Relaxed structures: P21/m V2O5(001) on Fm-3m Cs2SnCl6(111)

2 cells of V2O5(001) on 1 of Cs2SnCl6(111), with [1-10] along [10-1]; the film is strained by +2.5% and +0.8% in the plane and −1.0% along its normal. The learned potential PET-MAD placed the film on the substrate, for up to three pairs of terminations. DFT then relaxed up to 6 Å on each side of the interface, with the rest of the substrate held and the rest of the film rigid, and the same atoms of each slab alone.

The interface (24 Cl, 8 Cs, 60 O, 4 Sn and 24 V atoms), relaxed in r2SCAN+rVV10:
120
Lattice="7.2744 0 0 -3.6372 6.2998 0 0 0 57.6" pbc="T T F"
Cl 1.733 1.007 6.902
Cl 5.534 1.004 6.905
Cs -0.001 4.2 6.888
Cl 3.634 4.295 6.9
Sn 7.271 0.001 8.302
Cl -0.002 1.998 9.735
Cl -1.909 5.303 9.734
Cl 1.906 5.302 9.734
Cs 3.64 2.105 9.835
Cs 0 0 12.806
Cl 3.637 0.098 12.875
Cl 1.904 3.101 12.875
Cl 5.371 3.101 12.875
Sn 3.637 2.1 14.291
Cl 1.904 1.099 15.706
Cl 5.371 1.099 15.706
Cl 3.637 4.102 15.706
Cs 0 4.2 15.775
Cs 3.637 2.1 18.745
Cl 0 2.198 18.815
Cl -1.734 5.201 18.815
Cl 1.734 5.201 18.815
Sn 0 4.2 20.23
Cl -1.734 3.199 21.645
Cl 1.734 3.199 21.645
Cl 0 6.202 21.645
Cs 0 0 21.715
Cl 5.567 0.999 24.749
Cs 0.009 4.199 24.691
Cl 3.655 4.311 24.747
Cl 1.74 0.997 24.772
Sn -3.63 6.296 26.206
Cs 3.657 2.103 27.541
Cl -0.002 2.003 27.602
Cl -1.896 5.284 27.6
Cl 1.895 5.286 27.565
O 3.636 0.054 30.012
O 1.871 3.109 30.012
O -0.129 2.029 31.35
O -1.945 5.174 31.35
V 1.461 2.934 31.509
V -0.36 6.088 31.508
O 2.394 1.377 32.088
O 0.583 4.532 32.065
O 4.958 0.763 32.225
O 3.143 3.905 32.225
V 6.286 1.52 32.776
V 4.467 4.67 32.776
O 0.175 0.103 33.189
O -1.639 3.255 33.191
O 0.91 2.619 33.675
O -0.907 5.768 33.675
V 2.091 1.191 34.102
V 0.27 4.34 34.097
O 1.595 5.108 34.646
O 3.415 1.959 34.652
O 5.961 1.349 34.802
O 4.142 4.498 34.802
V 5.055 2.96 35.372
V 3.234 6.109 35.372
O 1.208 0.687 35.507
O -0.608 3.839 35.508
O 4.713 2.794 36.886
O 1.815 3.046 36.865
O 2.894 5.944 36.886
O -0.004 6.196 36.865
O -0.104 2.038 38.274
O -1.923 5.188 38.274
V 1.486 2.909 38.4
V -0.332 6.059 38.4
O 2.422 1.392 38.989
O 0.603 4.542 38.989
O 4.951 0.824 39.072
O 3.132 3.974 39.072
V 6.294 1.48 39.692
V 4.476 4.63 39.692
O 0.165 0.078 40.097
O -1.653 3.228 40.097
O 0.939 2.63 40.58
O -0.88 5.78 40.58
V 2.081 1.232 40.987
V 0.262 4.382 40.987
O 3.425 1.883 41.608
O 1.607 5.033 41.608
O 5.959 1.317 41.689
O 4.141 4.467 41.689
V 5.077 2.949 42.279
V 3.258 6.099 42.279
O 1.209 0.671 42.407
O -0.61 3.821 42.407
O 4.745 2.813 43.814
O 1.847 3.065 43.792
O 2.927 5.963 43.814
O 0.029 6.215 43.792
O -0.072 2.057 45.202
O -1.891 5.206 45.202
V 1.524 2.916 45.317
V -0.295 6.066 45.317
O 2.451 1.397 45.895
O 0.633 4.547 45.895
O 4.988 0.783 46.046
O 3.17 3.933 46.046
V 6.306 1.541 46.607
V 4.487 4.691 46.607
O 0.209 0.116 46.994
O -1.61 3.266 46.994
O 0.982 2.653 47.521
O -0.837 5.803 47.521
V 2.147 1.225 47.92
V 0.328 4.375 47.92
O 3.46 1.99 48.492
O 1.642 5.14 48.492
O 6.013 1.362 48.616
O 4.195 4.512 48.616
V 5.132 2.955 49.2
V 3.313 6.105 49.2
O 1.265 0.715 49.328
O -0.554 3.865 49.328
O 4.787 2.76 50.705
O 2.968 5.91 50.705

The strained slab of P21/m V2O5(001) alone (60 O and 24 V atoms), relaxed in r2SCAN+rVV10:
84
Lattice="7.2744 0 0 -3.6372 6.2998 0 0 0 34.56" pbc="T T F"
O 3.665 0.001 6.929
O 1.846 3.151 6.929
O -0.11 2.035 8.289
O -1.928 5.185 8.288
V 1.49 2.949 8.431
V -0.328 6.098 8.43
O 2.417 1.388 9.001
O 0.599 4.538 9.001
O 4.976 0.767 9.149
O 3.158 3.917 9.149
V 6.303 1.531 9.705
V 4.484 4.681 9.704
O 0.192 0.112 10.124
O -1.627 3.262 10.124
O 0.931 2.628 10.61
O -0.888 5.778 10.61
V 2.108 1.203 11.028
V 0.29 4.353 11.028
O 3.434 1.97 11.58
O 1.615 5.12 11.58
O 5.978 1.36 11.735
O 4.16 4.51 11.735
V 5.073 2.976 12.303
V 3.254 6.126 12.303
O 1.231 0.7 12.438
O -0.587 3.85 12.438
O 4.736 2.82 13.82
O 1.838 3.072 13.798
O 2.918 5.97 13.82
O 0.02 6.222 13.798
O -0.081 2.064 15.207
O -1.9 5.214 15.207
V 1.51 2.935 15.334
V -0.309 6.085 15.334
O 2.445 1.418 15.922
O 0.626 4.568 15.922
O 4.974 0.85 16.006
O 3.156 4 16.006
V 6.318 1.506 16.625
V 4.499 4.656 16.625
O 0.189 0.104 17.03
O -1.63 3.254 17.03
O 0.962 2.656 17.514
O -0.857 5.806 17.514
V 2.104 1.258 17.92
V 0.286 4.408 17.92
O 3.449 1.909 18.541
O 1.63 5.059 18.541
O 5.982 1.343 18.622
O 4.164 4.493 18.622
V 5.1 2.975 19.212
V 3.281 6.125 19.212
O 1.232 0.697 19.34
O -0.586 3.847 19.34
O 4.769 2.839 20.747
O 1.871 3.091 20.726
O 2.95 5.989 20.747
O 0.052 6.241 20.726
O -0.049 2.083 22.135
O -1.867 5.232 22.135
V 1.547 2.942 22.25
V -0.271 6.092 22.25
O 2.475 1.423 22.829
O 0.656 4.573 22.829
O 5.012 0.809 22.979
O 3.193 3.959 22.979
V 6.329 1.567 23.541
V 4.511 4.717 23.541
O 0.232 0.142 23.928
O -1.587 3.292 23.928
O 1.005 2.679 24.455
O -0.814 5.829 24.455
V 2.17 1.251 24.854
V 0.352 4.401 24.854
O 3.484 2.016 25.426
O 1.665 5.166 25.426
O 6.037 1.388 25.549
O 4.218 4.538 25.549
V 5.155 2.981 26.134
V 3.336 6.131 26.134
O 1.288 0.741 26.261
O -0.53 3.891 26.261
O 4.81 2.786 27.639
O 2.992 5.936 27.639
